Relaxed crystal structures

ScMoO3 (R3c), relaxed in r2SCAN:
{"group": "R3c", "cell": {"a": 5.291, "c": 14.479}, "sites": [["Sc", "6a", 0, 0, 0], ["Mo", "6a", 0, 0, 0.2002], ["O", "18b", 0.032, 0.36, 0.2717]]}

BiFeO3 (Pna21), relaxed in r2SCAN:
{"group": "Pna2_1", "cell": {"a": 5.323, "b": 5.322, "c": 9.518}, "sites": [["Bi", "4a", 0.0521, 1.0203, 0.3], ["Fe", "4a", -0.022, 0.4864, 0.0132], ["O", "4a", 0.4598, 0.0469, 0.2061], ["O", "4a", 0.2364, 0.7502, -0.0496], ["O", "4a", 0.2657, 0.7561, 0.4423]]}

LaFeO3 (R-3c), relaxed in PBE+U:
{"group": "R-3c", "cell": {"a": 5.644, "c": 13.548}, "sites": [["La", "6a", 0, 0, 0.25], ["Fe", "6b", 0, 0, 0], ["O", "18e", 0.4248, 0, 0.25]]}

PbFeO3 (R3), relaxed in r2SCAN:
{"group": "R3", "cell": {"a": 5.483, "c": 14.115}, "sites": [["Pb", "3a", 0, 0, 0], ["Pb", "3a", 0, 0, 0.5205], ["Fe", "3a", 0, 0, 0.2378], ["Fe", "3a", 0, 0, 0.7368], ["O", "9b", 0.117, 0.348, 0.3047], ["O", "9b", 0.662, 0.9509, 0.8075]]}
